Relaxed structures from a DFT study of AlMe2Cl adsorbed on bare Ni(100)

They can include metastable forms and reference structures, such as a clean host or a free molecule. Learned potentials proposed many of the starting structures, and made any amorphous part.

A slab (AlC2ClH6Ni64, net moment 47.9 μB), relaxed in r2SCAN+rVV10 with the first 32 atoms held:
74
Lattice="9.8011 0 0 0 9.8011 0 0 0 26" pbc="T T F"
Ni 1.225 1.225 5
Ni 3.675 1.225 5
Ni 6.126 1.225 5
Ni 8.576 1.225 5
Ni 1.225 3.675 5
Ni 3.675 3.675 5
Ni 6.126 3.675 5
Ni 8.576 3.675 5
Ni 1.225 6.126 5
Ni 3.675 6.126 5
Ni 6.126 6.126 5
Ni 8.576 6.126 5
Ni 1.225 8.576 5
Ni 3.675 8.576 5
Ni 6.126 8.576 5
Ni 8.576 8.576 5
Ni 0 0 6.733
Ni 2.45 0 6.733
Ni 4.901 0 6.733
Ni 7.351 0 6.733
Ni 0 2.45 6.733
Ni 2.45 2.45 6.733
Ni 4.901 2.45 6.733
Ni 7.351 2.45 6.733
Ni 0 4.901 6.733
Ni 2.45 4.901 6.733
Ni 4.901 4.901 6.733
Ni 7.351 4.901 6.733
Ni 0 7.351 6.733
Ni 2.45 7.351 6.733
Ni 4.901 7.351 6.733
Ni 7.351 7.351 6.733
Ni 1.23 1.224 8.498
Ni 3.672 1.23 8.491
Ni 6.125 1.225 8.487
Ni 8.584 1.224 8.468
Ni 1.237 3.655 8.505
Ni 3.692 3.688 8.496
Ni 6.116 3.668 8.524
Ni 8.569 3.686 8.5
Ni 1.211 6.125 8.481
Ni 3.692 6.113 8.482
Ni 6.13 6.117 8.505
Ni 8.558 6.112 8.518
Ni 1.227 8.602 8.497
Ni 3.671 8.585 8.477
Ni 6.113 8.597 8.496
Ni 8.578 8.562 8.485
Ni 7.377 2.408 10.137
Ni 9.793 2.446 10.148
Ni 2.438 7.342 10.132
Ni 4.881 7.359 10.15
Ni 7.365 -0.001 10.154
Ni 9.783 0.003 10.155
Ni 2.422 2.501 10.231
Ni 4.929 2.466 10.207
Ni 0.011 4.897 10.169
Ni 2.454 4.92 10.163
Ni 0 7.353 10.159
Ni 7.339 7.382 10.154
Ni 2.411 9.759 10.234
Ni 4.94 9.76 10.234
Ni 4.919 4.932 10.337
Ni 7.367 4.905 10.276
Cl 3.669 1.218 11.797
H 7.207 4.537 11.948
Al 3.56 6.194 11.885
C 6.067 4.717 11.956
H 5.727 3.8 12.452
H 5.988 5.545 12.668
C 3.531 6.302 13.832
H 2.566 6.68 14.176
H 4.307 6.979 14.2
H 3.694 5.321 14.285

A slab (AlC2ClH6Ni64, net moment 47.9 μB), relaxed in r2SCAN+rVV10 with the first 32 atoms held:
74
Lattice="9.8011 0 0 0 9.8011 0 0 0 26" pbc="T T F"
Ni 1.225 1.225 5
Ni 3.675 1.225 5
Ni 6.126 1.225 5
Ni 8.576 1.225 5
Ni 1.225 3.675 5
Ni 3.675 3.675 5
Ni 6.126 3.675 5
Ni 8.576 3.675 5
Ni 1.225 6.126 5
Ni 3.675 6.126 5
Ni 6.126 6.126 5
Ni 8.576 6.126 5
Ni 1.225 8.576 5
Ni 3.675 8.576 5
Ni 6.126 8.576 5
Ni 8.576 8.576 5
Ni 0 0 6.733
Ni 2.45 0 6.733
Ni 4.901 0 6.733
Ni 7.351 0 6.733
Ni 0 2.45 6.733
Ni 2.45 2.45 6.733
Ni 4.901 2.45 6.733
Ni 7.351 2.45 6.733
Ni 0 4.901 6.733
Ni 2.45 4.901 6.733
Ni 4.901 4.901 6.733
Ni 7.351 4.901 6.733
Ni 0 7.351 6.733
Ni 2.45 7.351 6.733
Ni 4.901 7.351 6.733
Ni 7.351 7.351 6.733
Ni 1.227 1.239 8.485
Ni 3.678 1.2 8.497
Ni 6.121 1.217 8.477
Ni 8.563 1.204 8.496
Ni 1.207 3.689 8.518
Ni 3.661 3.676 8.481
Ni 6.142 3.689 8.482
Ni 8.58 3.684 8.505
Ni 1.218 6.115 8.501
Ni 3.687 6.147 8.504
Ni 6.143 6.113 8.497
Ni 8.566 6.134 8.524
Ni 1.233 8.578 8.468
Ni 3.68 8.577 8.496
Ni 6.122 8.571 8.491
Ni 8.575 8.576 8.487
Ni 4.888 2.46 10.133
Ni 0.026 7.393 10.137
Ni 2.442 7.356 10.148
Ni 0.014 0.001 10.154
Ni 4.861 0.042 10.234
Ni 7.39 0.041 10.234
Ni 2.45 2.448 10.159
Ni 7.33 2.442 10.152
Ni 9.79 2.419 10.154
Ni 2.462 4.905 10.169
Ni 4.903 4.883 10.161
Ni 4.872 7.301 10.231
Ni 7.38 7.336 10.207
Ni 2.433 9.798 10.155
Ni 0.016 4.896 10.277
Ni 7.369 4.87 10.337
Cl 6.119 8.583 11.797
Al 6.007 3.614 11.885
H 9.656 5.263 11.948
C 8.517 5.081 11.956
H 8.176 5.997 12.454
H 8.439 4.252 12.667
C 5.967 3.524 13.833
H 6.742 2.854 14.215
H 5 3.147 14.174
H 6.122 4.511 14.277

A slab (AlC2ClH6Ni64, net moment 48 μB), relaxed in r2SCAN+rVV10 with the first 32 atoms held:
74
Lattice="9.8011 0 0 0 9.8011 0 0 0 26" pbc="T T F"
Ni 1.225 1.225 5
Ni 3.675 1.225 5
Ni 6.126 1.225 5
Ni 8.576 1.225 5
Ni 1.225 3.675 5
Ni 3.675 3.675 5
Ni 6.126 3.675 5
Ni 8.576 3.675 5
Ni 1.225 6.126 5
Ni 3.675 6.126 5
Ni 6.126 6.126 5
Ni 8.576 6.126 5
Ni 1.225 8.576 5
Ni 3.675 8.576 5
Ni 6.126 8.576 5
Ni 8.576 8.576 5
Ni 0 0 6.733
Ni 2.45 0 6.733
Ni 4.901 0 6.733
Ni 7.351 0 6.733
Ni 0 2.45 6.733
Ni 2.45 2.45 6.733
Ni 4.901 2.45 6.733
Ni 7.351 2.45 6.733
Ni 0 4.901 6.733
Ni 2.45 4.901 6.733
Ni 4.901 4.901 6.733
Ni 7.351 4.901 6.733
Ni 0 7.351 6.733
Ni 2.45 7.351 6.733
Ni 4.901 7.351 6.733
Ni 7.351 7.351 6.733
Ni 1.226 1.23 8.489
Ni 3.679 1.226 8.489
Ni 6.135 1.213 8.511
Ni 8.563 1.215 8.501
Ni 1.225 3.676 8.487
Ni 3.664 3.676 8.469
Ni 6.116 3.676 8.482
Ni 8.583 3.676 8.479
Ni 1.226 6.122 8.489
Ni 3.679 6.126 8.489
Ni 6.136 6.139 8.512
Ni 8.564 6.136 8.501
Ni 1.224 8.576 8.487
Ni 3.687 8.576 8.491
Ni 6.151 8.576 8.539
Ni 8.55 8.576 8.525
Ni 4.888 2.462 10.143
Ni 4.888 4.889 10.144
Ni 4.871 0.002 10.165
Ni 0.002 2.452 10.152
Ni 2.448 2.45 10.159
Ni 7.353 2.481 10.151
Ni 0.002 4.9 10.152
Ni 2.448 4.901 10.159
Ni 7.353 4.871 10.152
Ni 4.871 7.349 10.165
Ni 0.007 7.359 10.158
Ni 2.445 7.353 10.162
Ni 0.007 9.795 10.157
Ni 2.444 9.8 10.162
Ni 7.362 0.073 10.358
Ni 7.364 7.28 10.361
Al 8.473 8.582 11.953
C 6.984 0.364 12.344
C 7.007 6.981 12.349
H 5.904 0.187 12.415
H 7.179 5.905 12.447
H 7.18 1.434 12.469
H 5.934 7.183 12.451
H 7.439 7.368 13.296
H 7.375 9.743 13.293
Cl 0.046 8.612 13.586

A slab (AlC2ClH6Ni64, net moment 47.8 μB), relaxed in r2SCAN+rVV10 with the first 32 atoms held:
74
Lattice="9.8011 0 0 0 9.8011 0 0 0 26" pbc="T T F"
Ni 1.225 1.225 5
Ni 3.675 1.225 5
Ni 6.126 1.225 5
Ni 8.576 1.225 5
Ni 1.225 3.675 5
Ni 3.675 3.675 5
Ni 6.126 3.675 5
Ni 8.576 3.675 5
Ni 1.225 6.126 5
Ni 3.675 6.126 5
Ni 6.126 6.126 5
Ni 8.576 6.126 5
Ni 1.225 8.576 5
Ni 3.675 8.576 5
Ni 6.126 8.576 5
Ni 8.576 8.576 5
Ni 0 0 6.733
Ni 2.45 0 6.733
Ni 4.901 0 6.733
Ni 7.351 0 6.733
Ni 0 2.45 6.733
Ni 2.45 2.45 6.733
Ni 4.901 2.45 6.733
Ni 7.351 2.45 6.733
Ni 0 4.901 6.733
Ni 2.45 4.901 6.733
Ni 4.901 4.901 6.733
Ni 7.351 4.901 6.733
Ni 0 7.351 6.733
Ni 2.45 7.351 6.733
Ni 4.901 7.351 6.733
Ni 7.351 7.351 6.733
Ni 1.211 1.217 8.482
Ni 3.667 1.215 8.474
Ni 6.131 1.222 8.467
Ni 8.577 1.232 8.485
Ni 1.237 3.687 8.5
Ni 3.681 3.704 8.516
Ni 6.13 3.675 8.486
Ni 8.567 3.687 8.513
Ni 1.237 6.125 8.497
Ni 3.67 6.124 8.503
Ni 6.131 6.127 8.48
Ni 8.579 6.126 8.482
Ni 3.676 8.547 8.523
Ni 1.234 8.57 8.502
Ni 6.122 8.581 8.49
Ni 8.56 8.574 8.504
Ni 4.899 0.013 10.15
Ni 4.895 2.422 10.147
Ni 9.798 4.9 10.149
Ni 9.781 7.359 10.133
Ni 2.453 -0.001 10.165
Ni 7.341 0.022 10.156
Ni 9.795 0.003 10.154
Ni 2.435 2.433 10.152
Ni 7.336 2.438 10.16
Ni 9.8 2.454 10.16
Ni 4.896 4.851 10.238
Ni 7.39 4.869 10.228
Ni 4.888 7.386 10.209
Ni 7.386 7.391 10.228
Ni 2.45 4.908 10.34
Ni 2.443 7.352 10.268
Cl 6.148 6.164 11.809
Al 3.641 3.473 11.895
C 2.285 6.076 11.955
H 2.12 7.218 11.953
H 1.372 5.743 12.463
H 3.125 5.986 12.652
C 3.768 3.461 13.839
H 4.095 2.481 14.192
H 4.49 4.203 14.192
H 2.802 3.683 14.301

A slab (AlC2ClH6Ni64, net moment 47.9 μB), relaxed in r2SCAN+rVV10 with the first 32 atoms held:
74
Lattice="9.8011 0 0 0 9.8011 0 0 0 26" pbc="T T F"
Ni 1.225 1.225 5
Ni 3.675 1.225 5
Ni 6.126 1.225 5
Ni 8.576 1.225 5
Ni 1.225 3.675 5
Ni 3.675 3.675 5
Ni 6.126 3.675 5
Ni 8.576 3.675 5
Ni 1.225 6.126 5
Ni 3.675 6.126 5
Ni 6.126 6.126 5
Ni 8.576 6.126 5
Ni 1.225 8.576 5
Ni 3.675 8.576 5
Ni 6.126 8.576 5
Ni 8.576 8.576 5
Ni 0 0 6.733
Ni 2.45 0 6.733
Ni 4.901 0 6.733
Ni 7.351 0 6.733
Ni 0 2.45 6.733
Ni 2.45 2.45 6.733
Ni 4.901 2.45 6.733
Ni 7.351 2.45 6.733
Ni 0 4.901 6.733
Ni 2.45 4.901 6.733
Ni 4.901 4.901 6.733
Ni 7.351 4.901 6.733
Ni 0 7.351 6.733
Ni 2.45 7.351 6.733
Ni 4.901 7.351 6.733
Ni 7.351 7.351 6.733
Ni 1.236 1.218 8.501
Ni 3.662 1.207 8.518
Ni 6.112 1.227 8.485
Ni 8.574 1.233 8.468
Ni 1.204 3.687 8.504
Ni 3.674 3.661 8.481
Ni 6.151 3.678 8.496
Ni 8.575 3.68 8.496
Ni 1.238 6.143 8.497
Ni 3.662 6.142 8.482
Ni 6.134 6.121 8.477
Ni 8.581 6.122 8.491
Ni 1.217 8.566 8.524
Ni 3.667 8.581 8.505
Ni 6.147 8.563 8.496
Ni 8.576 8.575 8.486
Ni 9.759 0.026 10.137
Ni 9.796 2.442 10.148
Ni 4.891 4.889 10.133
Ni 7.35 0.014 10.153
Ni 4.903 2.45 10.159
Ni 7.354 2.433 10.154
Ni 2.446 2.462 10.169
Ni 0.051 4.871 10.231
Ni 2.469 4.903 10.162
Ni 7.309 4.861 10.234
Ni 4.909 7.33 10.151
Ni 0.015 7.38 10.207
Ni 7.31 7.39 10.234
Ni 4.932 9.79 10.154
Ni 2.455 0.016 10.277
Ni 2.481 7.37 10.337
Cl 8.568 6.119 11.797
Al 3.74 6.008 11.885
H 2.089 9.658 11.948
C 2.269 8.518 11.956
H 1.352 8.179 12.453
H 3.097 8.439 12.667
C 3.833 5.971 13.832
H 4.2 5.002 14.175
H 4.512 6.739 14.211
H 2.849 6.139 14.278

A slab (AlC2ClH6Ni64, net moment 47.9 μB), relaxed in r2SCAN+rVV10 with the first 32 atoms held:
74
Lattice="9.8011 0 0 0 9.8011 0 0 0 26" pbc="T T F"
Ni 1.225 1.225 5
Ni 3.675 1.225 5
Ni 6.126 1.225 5
Ni 8.576 1.225 5
Ni 1.225 3.675 5
Ni 3.675 3.675 5
Ni 6.126 3.675 5
Ni 8.576 3.675 5
Ni 1.225 6.126 5
Ni 3.675 6.126 5
Ni 6.126 6.126 5
Ni 8.576 6.126 5
Ni 1.225 8.576 5
Ni 3.675 8.576 5
Ni 6.126 8.576 5
Ni 8.576 8.576 5
Ni 0 0 6.733
Ni 2.45 0 6.733
Ni 4.901 0 6.733
Ni 7.351 0 6.733
Ni 0 2.45 6.733
Ni 2.45 2.45 6.733
Ni 4.901 2.45 6.733
Ni 7.351 2.45 6.733
Ni 0 4.901 6.733
Ni 2.45 4.901 6.733
Ni 4.901 4.901 6.733
Ni 7.351 4.901 6.733
Ni 0 7.351 6.733
Ni 2.45 7.351 6.733
Ni 4.901 7.351 6.733
Ni 7.351 7.351 6.733
Ni 1.218 1.236 8.501
Ni 3.687 1.205 8.505
Ni 6.142 1.238 8.498
Ni 8.566 1.218 8.524
Ni 1.207 3.662 8.518
Ni 3.661 3.674 8.481
Ni 6.142 3.662 8.482
Ni 8.581 3.667 8.505
Ni 1.227 6.112 8.485
Ni 6.121 6.135 8.476
Ni 8.563 6.147 8.495
Ni 3.678 6.151 8.496
Ni 1.233 8.575 8.468
Ni 3.68 8.575 8.496
Ni 6.122 8.582 8.491
Ni 8.575 8.576 8.487
Ni 4.889 4.892 10.132
Ni 7.33 4.909 10.149
Ni 0.026 9.759 10.137
Ni 2.442 9.796 10.148
Ni 7.38 0.015 10.207
Ni 4.872 0.051 10.231
Ni 2.461 2.446 10.169
Ni 4.903 2.47 10.163
Ni 2.45 4.903 10.159
Ni 9.79 4.932 10.154
Ni 4.861 7.309 10.233
Ni 7.39 7.31 10.234
Ni 0.014 7.35 10.154
Ni 2.433 7.354 10.154
Ni 0.016 2.454 10.277
Ni 7.369 2.482 10.338
Cl 6.119 8.568 11.797
H 9.657 2.091 11.95
Al 6.009 3.745 11.885
C 8.517 2.271 11.957
H 8.177 1.355 12.455
H 8.439 3.1 12.668
C 5.98 3.861 13.831
H 5.011 4.231 14.173
H 6.748 4.548 14.195
H 6.152 2.884 14.291

A slab (AlC2ClH6Ni64, net moment 47.9 μB), relaxed in r2SCAN+rVV10 with the first 32 atoms held:
74
Lattice="9.8011 0 0 0 9.8011 0 0 0 26" pbc="T T F"
Ni 1.225 1.225 5
Ni 3.675 1.225 5
Ni 6.126 1.225 5
Ni 8.576 1.225 5
Ni 1.225 3.675 5
Ni 3.675 3.675 5
Ni 6.126 3.675 5
Ni 8.576 3.675 5
Ni 1.225 6.126 5
Ni 3.675 6.126 5
Ni 6.126 6.126 5
Ni 8.576 6.126 5
Ni 1.225 8.576 5
Ni 3.675 8.576 5
Ni 6.126 8.576 5
Ni 8.576 8.576 5
Ni 0 0 6.733
Ni 2.45 0 6.733
Ni 4.901 0 6.733
Ni 7.351 0 6.733
Ni 0 2.45 6.733
Ni 2.45 2.45 6.733
Ni 4.901 2.45 6.733
Ni 7.351 2.45 6.733
Ni 0 4.901 6.733
Ni 2.45 4.901 6.733
Ni 4.901 4.901 6.733
Ni 7.351 4.901 6.733
Ni 0 7.351 6.733
Ni 2.45 7.351 6.733
Ni 4.901 7.351 6.733
Ni 7.351 7.351 6.733
Ni 1.23 1.224 8.496
Ni 3.672 1.23 8.49
Ni 6.125 1.225 8.486
Ni 8.584 1.224 8.468
Ni 1.237 3.655 8.504
Ni 3.692 3.688 8.497
Ni 6.116 3.668 8.524
Ni 8.569 3.686 8.501
Ni 1.211 6.125 8.481
Ni 3.692 6.113 8.482
Ni 6.13 6.117 8.506
Ni 8.558 6.112 8.518
Ni 1.228 8.601 8.497
Ni 3.671 8.585 8.477
Ni 6.113 8.597 8.496
Ni 8.578 8.562 8.485
Ni 7.377 2.408 10.136
Ni 9.793 2.445 10.148
Ni 2.438 7.341 10.133
Ni 7.365 -0.001 10.153
Ni 9.784 0.003 10.155
Ni 2.421 2.501 10.231
Ni 4.929 2.465 10.206
Ni 0.011 4.897 10.169
Ni 2.453 4.919 10.162
Ni 0 7.354 10.159
Ni 4.88 7.359 10.151
Ni 7.34 7.383 10.154
Ni 2.411 9.759 10.234
Ni 4.94 9.76 10.234
Ni 4.92 4.931 10.337
Ni 7.367 4.905 10.277
Cl 3.669 1.217 11.797
H 7.207 4.537 11.948
Al 3.558 6.191 11.886
C 6.068 4.721 11.956
H 5.726 3.805 12.452
H 5.99 5.549 12.667
C 3.526 6.286 13.833
H 2.542 6.609 14.18
H 4.264 7.001 14.206
H 3.74 5.311 14.28

A slab (AlC2ClH6Ni64, net moment 39.4 μB), relaxed in rev-vdW-DF2 with the first 32 atoms held:
74
Lattice="9.8913 0 0 0 9.8913 0 0 0 26.2392" pbc="T T F"
Ni 1.236 1.236 5.046
Ni 3.709 1.236 5.046
Ni 6.182 1.236 5.046
Ni 8.655 1.236 5.046
Ni 1.236 3.709 5.046
Ni 3.709 3.709 5.046
Ni 6.182 3.709 5.046
Ni 8.655 3.709 5.046
Ni 1.236 6.182 5.046
Ni 3.709 6.182 5.046
Ni 6.182 6.182 5.046
Ni 8.655 6.182 5.046
Ni 1.236 8.655 5.046
Ni 3.709 8.655 5.046
Ni 6.182 8.655 5.046
Ni 8.655 8.655 5.046
Ni 0 0 6.795
Ni 2.473 0 6.795
Ni 4.946 0 6.795
Ni 7.419 0 6.795
Ni 0 2.473 6.795
Ni 2.473 2.473 6.795
Ni 4.946 2.473 6.795
Ni 7.419 2.473 6.795
Ni 0 4.946 6.795
Ni 2.473 4.946 6.795
Ni 4.946 4.946 6.795
Ni 7.419 4.946 6.795
Ni 0 7.419 6.795
Ni 2.473 7.419 6.795
Ni 4.946 7.419 6.795
Ni 7.419 7.419 6.795
Ni 1.237 1.242 8.553
Ni 3.709 1.236 8.557
Ni 6.191 1.221 8.57
Ni 8.642 1.224 8.57
Ni 1.236 3.709 8.563
Ni 3.702 3.709 8.555
Ni 6.179 3.709 8.55
Ni 8.66 3.709 8.554
Ni 1.237 6.176 8.552
Ni 3.709 6.182 8.557
Ni 6.191 6.197 8.57
Ni 8.642 6.194 8.569
Ni 1.231 8.655 8.552
Ni 3.715 8.655 8.559
Ni 6.207 8.655 8.601
Ni 8.622 8.655 8.592
Ni 4.923 0.005 10.245
Ni 4.94 2.481 10.24
Ni 7.418 2.498 10.239
Ni 4.94 4.938 10.24
Ni 7.418 4.921 10.24
Ni 0.012 7.42 10.244
Ni 4.923 7.414 10.245
Ni 0.012 9.89 10.244
Ni 2.466 -0.001 10.251
Ni 0.002 2.47 10.251
Ni 2.472 2.47 10.255
Ni 0.002 4.948 10.25
Ni 2.472 4.948 10.255
Ni 2.466 7.419 10.251
Ni 7.41 0.065 10.457
Ni 7.41 7.353 10.457
Al 8.625 8.654 12.009
C 7.098 0.371 12.442
C 7.107 7.037 12.443
H 6.02 0.169 12.555
H 7.285 1.451 12.555
H 7.294 5.957 12.551
H 6.029 7.239 12.561
H 7.57 7.455 13.368
H 7.557 9.84 13.368
Cl 0.06 8.658 13.701

A slab (AlC2ClH6Ni64, net moment 39.8 μB), relaxed in vdW-DF2 with the first 32 atoms held:
74
Lattice="10.2343 0 0 0 10.2343 0 0 0 27.1492" pbc="T T F"
Ni 1.279 1.279 5.221
Ni 3.837 1.279 5.221
Ni 6.397 1.279 5.221
Ni 8.955 1.279 5.221
Ni 1.279 3.837 5.221
Ni 3.837 3.837 5.221
Ni 6.397 3.837 5.221
Ni 8.955 3.837 5.221
Ni 1.279 6.397 5.221
Ni 3.837 6.397 5.221
Ni 6.397 6.397 5.221
Ni 8.955 6.397 5.221
Ni 1.279 8.955 5.221
Ni 3.837 8.955 5.221
Ni 6.397 8.955 5.221
Ni 8.955 8.955 5.221
Ni 0 0 7.031
Ni 2.558 0 7.031
Ni 5.118 0 7.031
Ni 7.676 0 7.031
Ni 0 2.558 7.031
Ni 2.558 2.558 7.031
Ni 5.118 2.558 7.031
Ni 7.676 2.558 7.031
Ni 0 5.118 7.031
Ni 2.558 5.118 7.031
Ni 5.118 5.118 7.031
Ni 7.676 5.118 7.031
Ni 0 7.676 7.031
Ni 2.558 7.676 7.031
Ni 5.118 7.676 7.031
Ni 7.676 7.676 7.031
Ni 6.388 3.838 8.839
Ni 8.967 3.838 8.84
Ni 1.27 8.956 8.848
Ni 3.842 8.956 8.85
Ni 1.278 1.284 8.851
Ni 3.84 1.281 8.853
Ni 6.415 1.251 8.881
Ni 8.938 1.258 8.872
Ni 1.282 3.838 8.859
Ni 3.831 3.838 8.854
Ni 1.278 6.391 8.85
Ni 3.84 6.395 8.852
Ni 6.415 6.424 8.882
Ni 8.938 6.418 8.873
Ni 6.434 8.956 8.924
Ni 8.912 8.956 8.897
Ni 2.549 -0.001 10.596
Ni 5.084 0.002 10.588
Ni 0.002 2.557 10.593
Ni 2.558 2.555 10.604
Ni 5.116 2.563 10.588
Ni 7.678 2.598 10.57
Ni 0.002 5.118 10.593
Ni 2.558 5.121 10.604
Ni 5.117 5.112 10.588
Ni 7.678 5.079 10.573
Ni 0.007 7.686 10.593
Ni 2.549 7.676 10.595
Ni 5.081 7.675 10.585
Ni 0.005 10.224 10.597
Ni 7.681 0.096 10.889
Ni 7.679 7.579 10.887
Al 8.893 8.954 12.448
C 7.489 0.369 13.003
H 7.661 1.445 13.008
H 6.412 7.302 12.989
C 7.502 7.33 13.02
H 6.427 0.156 13.134
H 7.903 6.329 13.179
H 7.985 0.023 13.924
H 7.732 7.884 13.944
Cl 0.18 8.916 14.001

A slab (AlC2ClH6Ni64, net moment 38.8 μB), relaxed in rev-vdW-DF2 with the first 32 atoms held:
74
Lattice="9.8913 0 0 0 9.8913 0 0 0 26.2392" pbc="T T F"
Ni 1.236 1.236 5.046
Ni 3.709 1.236 5.046
Ni 6.182 1.236 5.046
Ni 8.655 1.236 5.046
Ni 1.236 3.709 5.046
Ni 3.709 3.709 5.046
Ni 6.182 3.709 5.046
Ni 8.655 3.709 5.046
Ni 1.236 6.182 5.046
Ni 3.709 6.182 5.046
Ni 6.182 6.182 5.046
Ni 8.655 6.182 5.046
Ni 1.236 8.655 5.046
Ni 3.709 8.655 5.046
Ni 6.182 8.655 5.046
Ni 8.655 8.655 5.046
Ni 0 0 6.795
Ni 2.473 0 6.795
Ni 4.946 0 6.795
Ni 7.419 0 6.795
Ni 0 2.473 6.795
Ni 2.473 2.473 6.795
Ni 4.946 2.473 6.795
Ni 7.419 2.473 6.795
Ni 0 4.946 6.795
Ni 2.473 4.946 6.795
Ni 4.946 4.946 6.795
Ni 7.419 4.946 6.795
Ni 0 7.419 6.795
Ni 2.473 7.419 6.795
Ni 4.946 7.419 6.795
Ni 7.419 7.419 6.795
Ni 3.697 3.711 8.549
Ni 1.243 8.657 8.541
Ni 6.178 8.65 8.544
Ni 1.237 1.248 8.555
Ni 3.709 1.215 8.564
Ni 6.179 1.227 8.55
Ni 8.643 1.222 8.562
Ni 1.222 3.723 8.579
Ni 6.199 3.724 8.558
Ni 8.661 3.72 8.574
Ni 1.232 6.17 8.564
Ni 3.721 6.198 8.568
Ni 6.2 6.174 8.576
Ni 8.647 6.184 8.582
Ni 3.716 8.654 8.564
Ni 8.649 8.656 8.551
Ni 0.016 0.001 10.243
Ni 9.883 2.443 10.247
Ni 4.927 2.474 10.225
Ni 7.399 2.462 10.25
Ni 2.457 7.42 10.247
Ni 0.025 7.46 10.225
Ni 4.911 0.031 10.304
Ni 7.452 0.032 10.303
Ni 2.471 2.474 10.256
Ni 4.951 4.931 10.251
Ni 2.494 4.95 10.257
Ni 4.913 7.377 10.308
Ni 7.448 7.409 10.282
Ni 2.453 9.889 10.25
Ni 7.462 4.92 10.432
Ni 0.017 4.951 10.355
Cl 6.172 8.644 11.83
Al 6.054 3.636 11.959
C 8.662 5.053 12.047
H 9.794 5.29 12.07
H 8.25 5.937 12.563
H 8.586 4.174 12.704
C 6.021 3.557 13.92
H 6.809 2.888 14.3
H 5.05 3.172 14.264
H 6.173 4.555 14.358

A slab (AlC2ClH6Ni64, net moment 39 μB), relaxed in vdW-DF2 with the first 32 atoms held:
74
Lattice="10.2343 0 0 0 10.2343 0 0 0 27.1492" pbc="T T F"
Ni 1.279 1.279 5.221
Ni 3.837 1.279 5.221
Ni 6.397 1.279 5.221
Ni 8.955 1.279 5.221
Ni 1.279 3.837 5.221
Ni 3.837 3.837 5.221
Ni 6.397 3.837 5.221
Ni 8.955 3.837 5.221
Ni 1.279 6.397 5.221
Ni 3.837 6.397 5.221
Ni 6.397 6.397 5.221
Ni 8.955 6.397 5.221
Ni 1.279 8.955 5.221
Ni 3.837 8.955 5.221
Ni 6.397 8.955 5.221
Ni 8.955 8.955 5.221
Ni 0 0 7.031
Ni 2.558 0 7.031
Ni 5.118 0 7.031
Ni 7.676 0 7.031
Ni 0 2.558 7.031
Ni 2.558 2.558 7.031
Ni 5.118 2.558 7.031
Ni 7.676 2.558 7.031
Ni 0 5.118 7.031
Ni 2.558 5.118 7.031
Ni 5.118 5.118 7.031
Ni 7.676 5.118 7.031
Ni 0 7.676 7.031
Ni 2.558 7.676 7.031
Ni 5.118 7.676 7.031
Ni 7.676 7.676 7.031
Ni 1.28 1.294 8.847
Ni 6.392 1.268 8.846
Ni 3.826 3.841 8.842
Ni 6.391 8.948 8.849
Ni 1.288 8.959 8.833
Ni 8.947 8.957 8.844
Ni 3.84 1.251 8.863
Ni 8.938 1.263 8.861
Ni 1.26 3.855 8.879
Ni 6.422 3.859 8.859
Ni 8.958 3.853 8.878
Ni 1.273 6.381 8.862
Ni 3.858 6.415 8.87
Ni 6.421 6.383 8.882
Ni 8.941 6.397 8.891
Ni 3.847 8.952 8.862
Ni 0.017 0.004 10.588
Ni 2.534 -0.001 10.598
Ni 7.725 0.047 10.65
Ni 7.646 2.549 10.61
Ni 10.226 2.525 10.591
Ni 2.555 2.56 10.599
Ni 5.093 2.559 10.574
Ni 2.585 5.122 10.601
Ni 5.131 5.094 10.616
Ni 0.03 7.728 10.563
Ni 2.54 7.675 10.592
Ni 7.719 7.66 10.626
Ni 5.067 0.046 10.658
Ni 0.028 5.121 10.705
Ni 5.069 7.612 10.665
Ni 7.741 5.079 10.866
Al 6.236 3.734 12.328
Cl 6.354 8.928 12.322
C 8.943 5.249 12.542
H 10.04 5.489 12.541
H 8.491 6.112 13.038
H 8.854 4.363 13.17
C 6.187 3.639 14.302
H 5.205 3.298 14.64
H 6.938 2.938 14.677
H 6.381 4.62 14.744
